Relaxed point defects in AlCdSnGaAs4 (I-4)

Each is one defect in a periodic cell, named by the atoms that it adds and removes. Nearby atoms may have rearranged, and its site needn't be the most stable one. Unless it was free, the lattice is the bulk crystal's, which may come from another functional.

One interstitial As atom (Al6As25Cd6Ga6Sn6, charge -2, atomic moments summing to 0.5 μB), loosely relaxed in r2SCAN:
49
Lattice="2.9436 -8.8307 -5.8557 2.9436 8.8307 -5.8557 8.8307 -2.9436 5.8557" pbc="T T T"
Sn 5.849 -2.937 -8.898
As 7.36 -4.449 -7.417
As 10.016 -1.495 -7.364
As 4.349 -1.565 -7.263
As 7.491 1.452 -7.295
As 4.268 4.403 -7.34
Cd 5.805 -6.018 -5.926
Al 8.783 -3.129 -5.911
Al 14.601 -2.939 -5.875
Cd 11.743 -0.134 -5.883
Cd 5.849 5.886 -5.868
Al 3.017 -3.075 -5.844
Cd 5.954 -0.086 -5.826
Al 8.806 2.927 -5.841
As 11.065 -3.625 -5.062
As 9.14 -5.496 -4.826
As 4.385 1.552 -4.461
As 10.305 1.568 -4.454
As 4.354 7.533 -4.485
As 7.337 -7.482 -4.427
As 4.486 -4.326 -4.384
As 7.425 -1.754 -4.408
As 7.303 4.238 -4.416
As 13.226 -1.648 -4.289
Ga 5.861 -8.791 -3.014
Sn 8.835 -0.057 -2.99
Sn 2.881 -0.036 -2.97
Ga 5.821 2.91 -2.96
Sn 2.971 -5.898 -2.934
Ga 5.898 -2.985 -2.901
Sn 8.746 5.876 -2.925
Ga 11.662 -3.082 -2.749
Sn 9.555 -5.06 -2.32
As 7.148 1.352 -1.551
As 4.501 -1.513 -1.524
As 1.216 1.421 -1.537
As 10.437 4.359 -1.547
As 10.442 -7.424 -1.387
As 7.125 -4.393 -1.363
As 10.373 -1.454 -1.393
Cd 8.815 2.779 -0.146
Al 5.722 -0.012 -0.029
Al 11.766 0.003 -0.022
Cd 8.693 -2.875 0.092
As 10.318 -4.59 1.337
As 10.255 1.294 1.411
As 7.222 -1.28 1.472
Ga 8.867 -5.902 2.843
Ga 8.743 0.021 2.917

One interstitial Cd atom (Al6As24Cd7Ga6Sn6, charge +2), relaxed in r2SCAN:
49
Lattice="2.9436 -8.8307 -5.8557 2.9436 8.8307 -5.8557 8.8307 -2.9436 5.8557" pbc="T T T"
Sn 6.053 -2.972 -8.789
Ga 8.804 -0.001 -8.808
As 10.147 -1.485 -7.364
As 7.525 -4.491 -7.287
As 4.334 -1.457 -7.267
As 7.491 1.477 -7.343
As 4.279 4.426 -7.341
Al 2.999 2.908 -5.957
Cd 5.843 -5.892 -5.858
Al 8.791 -2.912 -5.947
Al 8.79 2.934 -5.862
Al 2.925 -2.94 -5.79
Cd 11.653 -0.1 -5.776
Cd 5.973 0.074 -5.771
As 4.437 7.494 -4.457
As 7.315 -7.523 -4.449
As 4.407 -4.284 -4.413
As 10.204 -4.229 -4.402
As 7.367 -1.651 -4.419
As 13.267 -1.613 -4.425
As 4.376 1.61 -4.417
As 10.272 1.624 -4.423
As 7.333 4.256 -4.427
Cd 11.766 -5.914 -3.105
Sn 8.821 -0.01 -2.965
Ga 5.89 2.917 -2.961
Sn 8.804 5.86 -2.962
Sn 2.937 -5.878 -2.94
Sn 8.621 -5.873 -2.914
Ga 5.84 -2.921 -2.94
Ga 11.768 -2.839 -2.922
Sn 2.919 -0.002 -2.94
Ga 11.758 2.934 -2.949
As 4.533 -1.449 -1.473
As 7.188 1.419 -1.492
As 10.441 4.428 -1.486
As 10.347 -7.384 -1.409
As 7.133 -4.368 -1.416
As 10.397 -1.461 -1.449
As 1.325 1.433 -1.428
Cd 8.817 2.917 -0.17
Cd 2.961 -2.958 -0.038
Cd 8.815 -2.957 -0.003
Al 5.867 -0.007 -0.012
Al 11.756 5.859 -0.003
As 10.276 -4.544 1.448
As 7.317 -1.358 1.417
As 10.379 1.242 1.447
Ga 8.797 -0.138 2.939

One interstitial Cd atom (Al6As24Cd7Ga6Sn6, charge +1, atomic moments summing to 0.6 μB), loosely relaxed in r2SCAN:
49
Lattice="2.9436 -8.8307 -5.8557 2.9436 8.8307 -5.8557 8.8307 -2.9436 5.8557" pbc="T T T"
Sn 6.074 -2.958 -8.72
As 10.133 -1.484 -7.374
As 7.491 1.469 -7.355
As 7.581 -4.541 -7.292
As 4.258 -1.415 -7.254
As 4.27 4.41 -7.349
Al 8.8 -2.935 -5.952
Cd 5.854 -5.887 -5.871
Al 8.788 2.93 -5.87
Cd 11.653 -0.1 -5.787
Cd 5.96 0.057 -5.793
As 4.438 7.499 -4.472
As 7.332 -7.503 -4.443
As 4.412 -4.268 -4.421
As 10.218 -4.213 -4.391
As 7.384 -1.646 -4.438
As 13.263 -1.615 -4.424
As 4.376 1.599 -4.425
As 10.269 1.622 -4.427
As 7.333 4.251 -4.433
Cd 11.786 -5.906 -3.109
Ga 5.865 -8.825 -2.983
Sn 2.944 -5.875 -2.951
Ga 5.86 -2.908 -2.953
Ga 5.898 2.898 -2.975
Sn 8.799 5.862 -2.962
Sn 8.641 -5.863 -2.89
Ga 11.752 -2.819 -2.897
Sn 2.929 -0.005 -2.92
Sn 8.816 -0.003 -2.944
Ga 11.749 2.938 -2.94
As 4.541 -1.469 -1.474
As 7.169 1.421 -1.498
As 10.427 4.426 -1.479
As 10.373 -7.402 -1.413
As 7.116 -4.361 -1.422
As 10.381 -1.457 -1.449
As 1.322 1.434 -1.431
Cd 8.803 2.904 -0.164
Al 11.814 -0.04 -0.092
Cd 2.946 -2.967 -0.042
Cd 8.808 -2.964 -0.002
Al 5.862 -0.009 -0.012
Al 11.76 5.859 -0.005
Al 11.736 -5.871 0.069
As 7.315 -1.358 1.421
As 10.269 -4.542 1.472
As 10.391 1.244 1.452
Ga 8.814 -0.133 2.932

One interstitial Ga atom (Al6As24Cd6Ga7Sn6, charge +3), relaxed in r2SCAN:
49
Lattice="2.9436 -8.8307 -5.8557 2.9436 8.8307 -5.8557 8.8307 -2.9436 5.8557" pbc="T T T"
Al 5.885 -0.028 -11.688
Sn 6.131 -2.963 -8.754
As 4.269 -1.526 -7.381
As 10.198 -1.47 -7.355
As 7.575 -4.502 -7.254
As 7.484 1.465 -7.326
As 4.288 4.451 -7.323
Al 8.864 -2.921 -5.938
Cd 5.861 -5.883 -5.847
Al 2.941 -2.933 -5.755
Cd 11.697 -0.046 -5.795
Cd 5.939 0.066 -5.771
Al 8.781 2.933 -5.848
As 7.325 -7.531 -4.45
As 4.43 -4.278 -4.4
As 7.397 -1.661 -4.439
As 13.293 -1.571 -4.432
As 4.342 1.635 -4.418
As 10.301 1.649 -4.429
As 7.34 4.262 -4.412
As 4.468 7.505 -4.442
As 10.248 -4.265 -4.285
Ga 11.777 -5.892 -3.096
Sn 8.836 0.009 -2.984
Ga 5.901 2.912 -2.964
Sn 8.828 5.854 -2.955
Ga 5.881 -8.826 -2.929
Sn 2.953 -5.858 -2.915
Sn 8.576 -5.868 -2.9
Ga 5.868 -2.91 -2.938
Ga 11.774 -2.749 -2.919
Sn 2.934 -0.005 -2.922
As 10.443 -7.288 -1.526
As 4.561 -1.445 -1.472
As 7.205 1.422 -1.481
As 10.455 4.434 -1.454
As 7.122 -4.362 -1.395
As 10.386 -1.422 -1.431
As 1.351 1.423 -1.401
Cd 8.811 2.937 -0.154
Al 11.799 0.027 -0.087
Cd 8.837 -2.972 -0.009
Cd 2.988 -2.947 -0.03
Al 5.893 -0.012 -0.002
As 7.342 -1.373 1.417
As 10.288 -4.536 1.465
As 10.356 1.316 1.574
Ga 8.826 -5.882 2.925
Ga 8.823 -0.193 2.952

One interstitial Al atom (Al7As24Cd6Ga6Sn6, charge +3), relaxed in r2SCAN:
49
Lattice="2.9436 -8.8307 -5.8557 2.9436 8.8307 -5.8557 8.8307 -2.9436 5.8557" pbc="T T T"
Sn 6.13 -2.951 -8.757
Ga 8.824 0.001 -8.778
As 4.276 -1.524 -7.372
As 7.572 -4.498 -7.256
As 10.2 -1.474 -7.345
As 7.482 1.461 -7.322
As 4.279 4.45 -7.317
Al 8.872 -2.93 -5.922
Cd 5.859 -5.881 -5.847
Al 2.942 -2.935 -5.753
Cd 11.706 -0.039 -5.796
Cd 5.936 0.055 -5.77
Al 8.783 2.93 -5.848
Al 2.941 8.81 -5.84
As 7.322 -7.535 -4.451
As 4.425 -4.282 -4.395
As 7.398 -1.664 -4.435
As 13.29 -1.575 -4.429
As 4.346 1.633 -4.419
As 10.298 1.644 -4.426
As 7.342 4.265 -4.416
As 4.47 7.51 -4.447
As 10.281 -4.302 -4.293
Al 11.778 -5.889 -3.06
Sn 8.835 0.005 -2.982
Ga 5.901 2.914 -2.967
Sn 2.946 -5.862 -2.908
Sn 8.581 -5.878 -2.904
Ga 5.867 -2.912 -2.938
Ga 11.781 -2.759 -2.916
Sn 2.933 -0.002 -2.925
As 10.439 -7.291 -1.518
As 4.558 -1.445 -1.473
As 7.203 1.422 -1.49
As 10.459 4.441 -1.467
As 7.128 -4.368 -1.399
As 10.389 -1.428 -1.43
As 1.348 1.436 -1.41
Cd 8.818 2.937 -0.177
Al 11.79 0.028 -0.071
Cd 8.834 -2.971 -0.009
Cd 2.986 -2.949 -0.033
Al 5.892 -0.009 -0.008
As 7.343 -1.365 1.413
As 10.289 -4.536 1.461
As 10.327 1.356 1.564
Ga 8.826 -5.884 2.921
Sn 5.885 -2.97 2.896
Ga 8.817 -0.175 2.947

One interstitial Al atom (Al7As24Cd6Ga6Sn6, charge +2, atomic moments summing to 0.5 μB), relaxed in r2SCAN:
49
Lattice="2.9436 -8.8307 -5.8557 2.9436 8.8307 -5.8557 8.8307 -2.9436 5.8557" pbc="T T T"
Al 5.891 -0.019 -11.692
Sn 6.141 -2.943 -8.704
As 7.631 -4.528 -7.257
As 4.239 -1.489 -7.328
As 10.199 -1.469 -7.344
As 7.485 1.457 -7.326
As 4.273 4.435 -7.32
Cd 5.867 -5.865 -5.867
Al 8.894 -2.947 -5.913
Al 8.786 2.926 -5.853
Cd 5.931 0.027 -5.795
Cd 11.724 -0.032 -5.804
Al 2.918 -2.919 -5.749
As 4.475 7.51 -4.458
As 7.328 -7.516 -4.449
As 4.418 -4.27 -4.402
As 7.416 -1.663 -4.449
As 13.279 -1.588 -4.419
As 4.356 1.617 -4.434
As 10.296 1.639 -4.424
As 7.34 4.258 -4.424
As 10.306 -4.297 -4.299
Al 11.802 -5.877 -3.048
Ga 5.876 -2.903 -2.955
Sn 8.83 0.007 -2.968
Ga 5.905 2.897 -2.978
Sn 8.818 5.858 -2.959
Ga 5.886 -8.828 -2.942
Sn 2.948 -5.868 -2.916
Sn 8.607 -5.866 -2.903
Ga 11.774 -2.762 -2.868
Sn 2.932 0.002 -2.919
Ga 11.762 2.948 -2.923
As 10.444 -7.301 -1.514
As 4.559 -1.453 -1.482
As 7.191 1.42 -1.5
As 10.449 4.441 -1.462
As 7.119 -4.369 -1.415
As 10.378 -1.409 -1.42
As 1.338 1.444 -1.419
Cd 8.815 2.917 -0.184
Cd 2.979 -2.952 -0.044
Cd 8.824 -2.973 -0.019
Al 5.882 -0.009 -0.011
Al 11.78 0.035 -0.042
As 7.328 -1.373 1.41
As 10.27 -4.531 1.479
As 10.318 1.36 1.554
Ga 8.809 -0.164 2.932

One interstitial Sn atom (Al6As24Cd6Ga6Sn7, charge +4), loosely relaxed in r2SCAN:
49
Lattice="2.9436 -8.8307 -5.8557 2.9436 8.8307 -5.8557 8.8307 -2.9436 5.8557" pbc="T T T"
Al 5.887 -0.045 -11.663
Sn 6.207 -2.981 -8.736
As 10.208 -1.462 -7.386
As 4.318 -1.509 -7.336
As 7.488 1.469 -7.333
As 4.311 4.47 -7.343
As 7.598 -4.539 -7.234
Al 8.845 -2.886 -6.001
Cd 5.85 -5.875 -5.838
Al 8.771 2.932 -5.848
Al 2.94 -2.929 -5.731
Cd 11.643 -0.105 -5.735
Cd 5.985 0.116 -5.717
As 7.311 -7.528 -4.456
As 4.437 -4.271 -4.398
As 7.406 -1.67 -4.444
As 13.308 -1.571 -4.421
As 4.325 1.645 -4.417
As 10.3 1.661 -4.431
As 7.334 4.256 -4.415
As 4.486 7.496 -4.445
As 10.151 -4.162 -4.235
Sn 11.778 -5.896 -3.199
Sn 8.844 0.008 -3.003
Ga 5.899 2.908 -2.982
Ga 5.878 -8.82 -2.934
Sn 8.495 -5.864 -2.869
Sn 2.967 -5.848 -2.916
Ga 5.858 -2.895 -2.941
Ga 11.798 -2.697 -2.876
Sn 2.928 -0.002 -2.919
As 10.396 -7.31 -1.481
As 4.559 -1.432 -1.478
As 7.173 1.382 -1.513
As 10.478 4.453 -1.473
As 7.088 -4.332 -1.37
As 10.37 -1.409 -1.419
As 1.36 1.401 -1.365
Cd 8.782 2.949 -0.322
Al 11.843 0.017 -0.148
Cd 8.839 -2.975 -0.007
Cd 3.009 -2.945 -0.039
Al 5.882 -0.016 0.011
As 7.337 -1.38 1.411
As 10.287 -4.525 1.466
As 10.453 1.202 1.62
Ga 8.836 -5.882 2.912
Sn 5.882 -2.984 2.884
Ga 8.799 -0.268 2.995

One interstitial Sn atom (Al6As24Cd6Ga6Sn7, charge +2), loosely relaxed in r2SCAN:
49
Lattice="2.9436 -8.8307 -5.8557 2.9436 8.8307 -5.8557 8.8307 -2.9436 5.8557" pbc="T T T"
Sn 5.9 -2.976 -8.722
Ga 8.732 0.257 -8.588
As 4.111 4.225 -7.486
As 7.532 -4.402 -7.265
As 4.302 -1.456 -7.31
As 10.185 -1.461 -7.282
As 7.362 1.622 -7.183
Cd 5.894 -5.855 -5.852
Al 2.979 -2.911 -5.856
Al 8.848 -2.927 -5.823
Cd 5.853 -0.021 -5.8
As 13.241 -1.658 -4.464
As 10.252 1.629 -4.472
As 7.392 -7.411 -4.362
As 4.423 -4.255 -4.41
As 10.327 -4.25 -4.403
As 7.384 -1.589 -4.404
As 4.421 1.63 -4.384
As 7.388 4.353 -4.35
As 4.396 7.561 -4.31
Sn 2.927 -5.91 -3.034
Ga 5.935 -2.962 -2.955
Sn 8.887 -5.822 -2.88
Ga 11.792 -2.94 -2.919
Sn 2.924 0.044 -2.938
Sn 8.86 0.009 -2.935
Ga 5.875 2.975 -2.906
Sn 9.08 5.754 -2.691
As 10.438 -1.479 -1.456
As 4.613 -1.408 -1.498
As 7.286 1.523 -1.479
As 10.476 -7.319 -1.432
As 7.242 -4.379 -1.442
As 1.358 1.485 -1.422
As 10.626 4.231 -1.311
Cd 2.745 -3.085 -0.454
Cd 8.864 -8.785 -0.009
Al 5.888 -5.784 0
Cd 8.846 -2.925 0.009
Al 11.739 -0.051 0.038
Al 0.056 0.014 -0.007
Al 6.002 0.096 0.005
Cd 8.831 2.91 0.095
As 10.331 -4.541 1.436
Sn 4.207 -1.617 1.463
As 7.419 -1.336 1.52
As 10.341 1.318 1.485
Ga 8.832 -5.917 2.814
Ga 8.871 0.034 2.984

One interstitial Sn atom (Al6As24Cd6Ga6Sn7, charge +3, atomic moments summing to 0.6 μB), relaxed in r2SCAN:
49
Lattice="2.9436 -8.8307 -5.8557 2.9436 8.8307 -5.8557 8.8307 -2.9436 5.8557" pbc="T T T"
Al 5.891 -0.035 -11.677
Sn 6.153 -2.98 -8.755
As 10.19 -1.459 -7.371
As 7.584 -4.509 -7.257
As 4.344 -1.467 -7.267
As 7.503 1.475 -7.333
As 4.308 4.447 -7.342
Al 8.804 -2.862 -5.977
Al 3.038 2.919 -5.983
Cd 5.852 -5.866 -5.857
Al 8.785 2.937 -5.847
Al 2.934 -2.93 -5.735
Cd 11.654 -0.093 -5.738
Cd 5.991 0.1 -5.741
As 7.315 -7.512 -4.458
As 4.436 -4.27 -4.396
As 7.387 -1.646 -4.422
As 13.299 -1.588 -4.416
As 4.364 1.622 -4.413
As 10.288 1.649 -4.413
As 7.339 4.26 -4.414
As 4.476 7.497 -4.443
As 10.171 -4.169 -4.339
Sn 11.779 -5.899 -3.151
Sn 8.837 0.004 -2.973
Ga 5.902 2.912 -2.969
Sn 8.82 5.857 -2.96
Ga 5.885 -8.816 -2.944
Sn 2.97 -5.861 -2.925
Sn 8.55 -5.852 -2.894
Ga 5.857 -2.897 -2.932
Ga 11.793 -2.756 -2.886
Sn 2.934 -0.002 -2.922
As 4.553 -1.438 -1.467
As 7.179 1.397 -1.5
As 10.472 4.448 -1.474
As 10.364 -7.357 -1.418
As 7.111 -4.344 -1.388
As 10.391 -1.43 -1.427
As 1.353 1.417 -1.392
Cd 8.791 2.948 -0.277
Cd 2.991 -2.951 -0.036
Cd 8.833 -2.965 -0.005
Al 5.878 -0.009 0.009
As 7.331 -1.372 1.417
As 10.281 -4.529 1.47
As 10.436 1.209 1.517
Ga 8.831 -5.888 2.921
Ga 8.807 -0.216 2.972

One interstitial Sn atom (Al6As24Cd6Ga6Sn7, charge +1, atomic moments summing to 0.6 μB), relaxed in r2SCAN:
49
Lattice="2.9436 -8.8307 -5.8557 2.9436 8.8307 -5.8557 8.8307 -2.9436 5.8557" pbc="T T T"
Sn 5.912 -2.954 -8.742
Ga 8.665 0.299 -8.55
As 4.143 4.263 -7.476
As 7.515 -4.405 -7.274
As 4.29 -1.452 -7.335
As 10.052 -1.36 -7.287
As 7.321 1.682 -7.175
Cd 5.89 -5.887 -5.869
Al 2.975 -2.921 -5.884
Al 8.813 -2.897 -5.846
Cd 5.838 -0.007 -5.821
As 13.262 -1.658 -4.499
As 10.261 1.628 -4.487
As 4.424 -4.26 -4.438
As 10.317 -4.228 -4.441
As 7.358 -1.578 -4.408
As 4.413 1.645 -4.396
As 7.374 -7.428 -4.349
As 7.437 4.355 -4.277
As 4.436 7.574 -4.284
Sn 2.918 -5.892 -3.04
Ga 5.906 -2.942 -2.959
Ga 11.797 -2.923 -2.956
Sn 2.934 0.03 -2.955
Sn 8.876 -5.82 -2.912
Sn 8.849 0.023 -2.944
Ga 5.881 2.977 -2.913
Sn 9.158 5.74 -2.488
As 10.469 -7.324 -1.463
As 7.229 -4.375 -1.466
As 10.44 -1.471 -1.477
As 4.593 -1.424 -1.485
As 7.254 1.498 -1.466
As 1.352 1.463 -1.445
As 10.763 4.095 -1.27
Cd 2.799 -3.102 -0.373
Cd 8.849 -8.803 -0.045
Al 5.879 -5.761 0.012
Cd 8.827 -2.916 -0.013
Al 0.09 -0.034 -0.009
Al 11.742 -0.03 0.013
Al 5.976 0.055 0.031
Cd 8.827 2.908 0.07
As 10.333 -4.539 1.396
As 7.416 -1.353 1.532
As 10.344 1.325 1.481
Sn 4.272 -1.662 1.608
Ga 8.869 -5.937 2.777
Ga 8.875 0.023 2.951

As in place of one Cd atom (Al6As25Cd5Ga6Sn6, charge +3), relaxed in r2SCAN:
48
Lattice="2.9436 -8.8307 -5.8557 2.9436 8.8307 -5.8557 8.8307 -2.9436 5.8557" pbc="T T T"
Sn 5.975 -2.972 -8.811
Ga 8.842 -0.091 -8.778
Sn 5.793 2.941 -8.788
As 7.524 -4.461 -7.326
As 10.228 -1.44 -7.289
As 4.253 4.425 -7.31
As 4.33 -1.447 -7.25
As 7.443 1.43 -7.247
Cd 5.906 -5.909 -5.863
Al 8.87 -2.936 -5.947
As 5.88 -0.007 -5.874
Cd 5.875 5.865 -5.857
Al 8.818 2.961 -5.766
Al 2.946 -2.954 -5.741
As 7.292 -1.557 -4.482
As 13.258 -1.615 -4.451
As 4.458 1.532 -4.478
As 7.329 -7.499 -4.368
As 4.41 -4.346 -4.391
As 10.265 -4.248 -4.381
As 10.329 1.622 -4.42
As 7.37 4.317 -4.388
As 4.421 7.497 -4.424
Ga 11.755 -2.856 -2.957
Sn 8.82 -5.892 -2.924
Ga 5.773 -2.957 -2.911
Sn 2.913 -0.079 -2.916
Sn 8.82 0.092 -2.929
Ga 5.995 2.941 -2.919
Ga 11.75 2.967 -2.909
As 10.54 -7.276 -1.496
As 7.148 -4.459 -1.495
As 10.35 -1.492 -1.484
As 1.369 1.475 -1.475
As 4.538 -1.47 -1.427
As 7.208 1.464 -1.401
As 10.44 4.422 -1.428
Al 11.743 -0.017 -0.097
Cd 8.91 -8.754 -0.03
Cd 8.745 -2.982 -0.013
Al 0.031 0 -0.023
Al 5.858 -0.01 0.048
Cd 8.841 2.954 0.028
As 10.263 -4.554 1.437
As 7.362 -1.325 1.448
As 10.355 1.302 1.457
Sn 5.924 -2.926 2.944
Ga 8.854 -0.014 2.913

Cd in place of one As atom (Al6As23Cd7Ga6Sn6, charge +1), loosely relaxed in r2SCAN:
48
Lattice="2.9436 -8.8307 -5.8557 2.9436 8.8307 -5.8557 8.8307 -2.9436 5.8557" pbc="T T T"
Sn 5.821 -2.978 -8.818
Ga 8.706 -0.051 -8.695
As 7.418 -4.457 -7.314
As 4.246 -1.502 -7.328
As 10.126 -1.525 -7.306
As 7.422 1.477 -7.271
As 4.3 4.428 -7.349
Al 8.81 -3.011 -5.895
Cd 5.886 -0.09 -5.862
Cd 5.802 -5.924 -5.839
As 10.436 1.595 -4.579
As 7.418 -1.657 -4.465
As 10.225 -4.324 -4.398
As 4.405 -4.244 -4.399
As 13.255 -1.674 -4.426
As 4.392 1.551 -4.444
As 7.411 4.249 -4.444
As 4.402 7.42 -4.412
As 7.182 -7.477 -4.241
Ga 5.647 3.198 -3.192
Sn 8.922 0.062 -3.098
Sn 2.935 -5.902 -2.965
Ga 11.762 -2.983 -2.958
Ga 5.933 -2.913 -2.955
Sn 8.783 -5.908 -2.867
Sn 2.92 -0.004 -2.9
Sn 8.807 5.881 -2.919
As 10.47 -7.367 -1.471
As 10.441 -1.468 -1.55
As 4.656 -1.369 -1.455
Cd 7.089 1.378 -1.521
As 10.388 4.323 -1.491
As 7.211 -4.379 -1.436
As 1.28 1.403 -1.426
Cd 8.907 -8.931 -0.098
Al 5.93 -5.925 -0.051
Cd 2.999 -2.913 -0.072
Al 11.792 -0.033 -0.115
Al 11.756 -5.886 0.007
Cd 8.846 -2.885 -0.037
Al 11.739 5.786 0.002
Cd 8.901 2.966 0.189
Al 5.734 0.079 0.274
As 10.297 -4.515 1.427
As 10.33 1.196 1.426
As 7.333 -1.336 1.461
Ga 8.837 -5.909 2.854
Ga 8.817 -0.043 2.945

Cd in place of one As atom (Al6As23Cd7Ga6Sn6, charge -1), relaxed in r2SCAN:
48
Lattice="2.9436 -8.8307 -5.8557 2.9436 8.8307 -5.8557 8.8307 -2.9436 5.8557" pbc="T T T"
Sn 5.813 -2.955 -8.821
Ga 8.744 -0.032 -8.724
As 7.417 -4.439 -7.435
As 4.223 -1.492 -7.341
As 10.13 -1.539 -7.314
As 7.449 1.489 -7.28
As 4.324 4.483 -7.337
Cd 5.903 -5.897 -5.859
Al 8.766 -3.044 -5.946
Cd 5.848 -0.049 -5.872
As 4.346 1.646 -4.569
As 7.396 -1.667 -4.528
As 10.352 1.597 -4.517
As 7.339 4.341 -4.528
As 10.237 -4.32 -4.44
As 4.435 -4.247 -4.395
As 13.252 -1.646 -4.445
As 4.395 7.455 -4.426
As 7.279 -7.48 -4.253
Ga 5.806 3.004 -3.102
Sn 2.937 -5.886 -2.957
Ga 11.764 -2.98 -2.986
Sn 8.84 -0.008 -3.032
Sn 2.979 0.078 -2.967
Ga 11.729 2.935 -2.952
Sn 8.798 -5.851 -2.852
Ga 5.943 -2.863 -2.95
Sn 8.796 5.756 -2.866
Cd 6.874 1.263 -1.679
As 10.472 -1.464 -1.604
As 10.467 -7.363 -1.456
As 4.806 -1.163 -1.485
As 7.211 -4.349 -1.41
As 1.322 1.383 -1.379
As 10.277 4.182 -1.341
Cd 8.844 -8.882 -0.074
Cd 3.091 -2.759 -0.14
Al 11.75 0.009 -0.144
Al 5.898 -5.872 -0.008
Al 11.761 -5.883 0.023
Cd 8.911 -2.869 -0.04
Al 11.702 5.76 -0.013
Cd 8.511 2.571 0.162
Al 6.041 0.129 0.428
As 10.314 1.217 1.45
As 10.307 -4.528 1.47
As 7.392 -1.465 1.608
Ga 8.874 -0.069 2.997

Cd in place of one As atom (Al6As23Cd7Ga6Sn6, charge -3), relaxed in r2SCAN:
48
Lattice="2.9436 -8.8307 -5.8557 2.9436 8.8307 -5.8557 8.8307 -2.9436 5.8557" pbc="T T T"
Sn 5.897 2.938 -8.775
Sn 5.846 -2.947 -8.731
Ga 8.767 -0.021 -8.667
As 7.531 -4.386 -7.388
As 10.171 -1.52 -7.275
As 4.221 -1.449 -7.315
As 4.247 4.431 -7.338
As 7.453 1.466 -7.222
Cd 5.963 -5.859 -5.895
Al 8.821 -3.003 -5.852
Al 2.948 -2.929 -5.86
Cd 5.858 -0.079 -5.796
As 10.338 -4.362 -4.451
As 10.368 1.63 -4.466
As 4.393 1.68 -4.526
As 7.39 4.352 -4.496
As 4.432 -4.263 -4.428
As 13.274 -1.652 -4.415
As 7.437 -1.625 -4.41
As 4.411 7.482 -4.36
As 7.253 -7.547 -4.299
Ga 5.916 -2.895 -2.971
Ga 11.721 -2.949 -2.952
Sn 3.01 0.074 -2.967
Ga 5.904 2.977 -3.025
Sn 8.824 -5.906 -2.938
Sn 8.853 5.803 -2.859
Sn 8.785 0.191 -2.836
As 10.429 -1.43 -1.559
As 10.462 -7.359 -1.464
As 7.204 -4.41 -1.483
As 4.585 -1.416 -1.466
As 1.365 1.476 -1.448
As 10.53 4.351 -1.412
Cd 6.986 1.542 -1.319
Cd 2.924 -2.885 -0.074
Cd 8.844 -2.893 -0.073
Al 11.706 -0.007 -0.08
Cd 8.865 -8.858 -0.017
Al 5.921 -5.874 0.004
Al 0.059 -0.016 0.008
Cd 8.898 2.853 -0.026
Al 5.832 -0.038 0.217
As 10.338 -4.499 1.425
As 7.332 -1.408 1.522
As 10.324 1.308 1.473
Ga 8.87 -5.862 2.865
Ga 8.843 -0.016 2.925

Cd in place of one As atom (Al6As23Cd7Ga6Sn6, charge +2, atomic moments summing to 0.5 μB), relaxed in r2SCAN:
48
Lattice="2.9436 -8.8307 -5.8557 2.9436 8.8307 -5.8557 8.8307 -2.9436 5.8557" pbc="T T T"
Sn 5.825 -2.966 -8.82
Ga 8.725 -0.043 -8.736
As 7.422 -4.439 -7.299
As 4.256 -1.494 -7.319
As 10.127 -1.498 -7.317
As 7.44 1.474 -7.3
As 4.296 4.421 -7.342
Cd 5.801 -5.915 -5.85
Al 8.822 -2.984 -5.899
Cd 5.895 -0.058 -5.874
As 10.392 1.609 -4.523
As 4.401 -4.255 -4.404
As 10.225 -4.326 -4.415
As 13.249 -1.658 -4.426
As 7.398 -1.637 -4.441
As 4.395 1.561 -4.439
As 7.409 4.26 -4.446
As 4.396 7.434 -4.422
As 7.225 -7.467 -4.296
Ga 5.64 3.221 -3.193
Sn 8.992 -0.041 -3.077
Sn 2.933 -5.899 -2.963
Ga 11.782 -3 -2.979
Ga 5.922 -2.946 -2.952
Sn 8.796 -5.911 -2.876
Sn 2.901 0.012 -2.911
Sn 8.799 5.882 -2.912
Cd 7.071 1.395 -1.567
As 10.462 -1.515 -1.5
As 4.627 -1.393 -1.487
As 10.405 4.35 -1.5
As 10.45 -7.357 -1.447
As 7.214 -4.396 -1.443
As 1.279 1.421 -1.429
Cd 8.879 -8.917 -0.073
Al 5.909 -5.925 -0.059
Cd 2.976 -2.919 -0.06
Al 11.792 -0.022 -0.092
Al 11.764 -5.881 0.011
Cd 8.83 -2.922 -0.021
Al 11.74 5.811 -0.001
Cd 8.942 2.999 0.169
Al 5.694 -0.064 0.274
As 10.301 -4.526 1.434
As 10.312 1.208 1.435
As 7.355 -1.35 1.474
Ga 8.853 -5.903 2.875
Ga 8.806 -0.023 2.963

Cd in place of one Ga atom (Al6As24Cd7Ga5Sn6, charge -1), relaxed in r2SCAN:
48
Lattice="2.9436 -8.8307 -5.8557 2.9436 8.8307 -5.8557 8.8307 -2.9436 5.8557" pbc="T T T"
Sn 5.87 2.948 -8.76
Sn 5.882 -2.928 -8.745
As 4.238 -1.477 -7.325
As 10.167 -1.478 -7.313
As 7.509 1.488 -7.298
As 4.255 4.403 -7.277
As 7.425 -4.317 -7.219
Cd 5.868 -0.019 -5.893
Cd 11.765 0.002 -5.858
Cd 5.876 -5.883 -5.841
Al 8.804 -2.901 -5.838
As 4.321 1.531 -4.497
As 7.466 4.361 -4.495
As 7.379 -7.513 -4.425
As 4.385 -4.282 -4.394
As 10.306 -4.261 -4.445
As 7.351 -1.585 -4.398
As 13.256 -1.61 -4.411
As 10.28 1.595 -4.397
As 4.408 7.498 -4.397
Sn 8.856 -5.885 -2.967
Sn 2.922 -0.013 -2.971
Ga 5.893 -8.82 -2.928
Ga 5.882 -2.939 -2.934
Ga 11.765 -2.943 -2.945
Sn 8.808 -0.006 -2.896
Ga 11.754 2.919 -2.914
Cd 5.885 2.953 -2.94
As 10.441 -7.357 -1.459
As 7.25 -4.429 -1.494
As 10.43 -1.482 -1.485
As 4.552 -1.449 -1.473
As 7.29 1.396 -1.358
As 1.343 1.456 -1.449
As 10.448 4.414 -1.437
Al 5.931 -5.858 -0.014
Al 11.76 -5.889 0.004
Cd 8.831 -2.951 -0.009
Cd 2.951 -2.922 -0.019
Al 0.012 -0.002 0.006
Al 5.925 -0.038 0.018
Al 11.735 -0.036 -0.011
Cd 8.861 2.922 0.023
As 10.271 -4.593 1.452
As 7.389 -1.34 1.479
As 10.341 1.332 1.473
Sn 5.913 -2.943 2.921
Ga 8.858 0.009 2.935
